Relaxed crystal structures

Th3Si2S (Immm), relaxed in r2SCAN:
{"group": "Immm", "cell": {"a": 4.235, "b": 5.945, "c": 12.605}, "sites": [["Th", "2a", 0, 0, 0], ["Th", "4i", 0, 0, 0.3317], ["Si", "4j", 0.5, 0, 0.1661], ["S", "2d", 0.5, 0, 0.5]]}

Sc3P2S (Immm), relaxed in r2SCAN:
{"group": "Immm", "cell": {"a": 3.736, "b": 5.281, "c": 11.208}, "sites": [["Sc", "2a", 0, 0, 0], ["Sc", "4i", 0, 0, 0.3288], ["P", "4j", 0.5, 0, 0.1656], ["S", "2d", 0.5, 0, 0.5]]}

Ac3P2S (Immm), relaxed in r2SCAN:
{"group": "Immm", "cell": {"a": 4.419, "b": 6.234, "c": 13.239}, "sites": [["Ac", "2a", 0, 0, 0], ["Ac", "4i", 0, 0, 0.3297], ["P", "4j", 0.5, 0, 0.166], ["S", "2d", 0.5, 0, 0.5]]}

Ac3P2S (Immm), relaxed in PBEsol:
{"group": "Immm", "cell": {"a": 4.36, "b": 6.15, "c": 13.054}, "sites": [["Ac", "2a", 0, 0, 0], ["Ac", "4i", 0, 0, 0.3307], ["P", "4j", 0.5, 0, 0.1662], ["S", "2d", 0.5, 0, 0.5]]}

Sc3P2S (Immm), relaxed in PBEsol:
{"group": "Immm", "cell": {"a": 3.692, "b": 5.216, "c": 11.065}, "sites": [["Sc", "2a", 0, 0, 0], ["Sc", "4i", 0, 0, 0.3302], ["P", "4j", 0.5, 0, 0.1659], ["S", "2d", 0.5, 0, 0.5]]}

AcS (Fm-3m), relaxed in r2SCAN:
{"group": "Fm-3m", "cell": {"a": 6.099}, "sites": [["Ac", "4a", 0, 0, 0], ["S", "4b", 0.5, 0.5, 0.5]]}
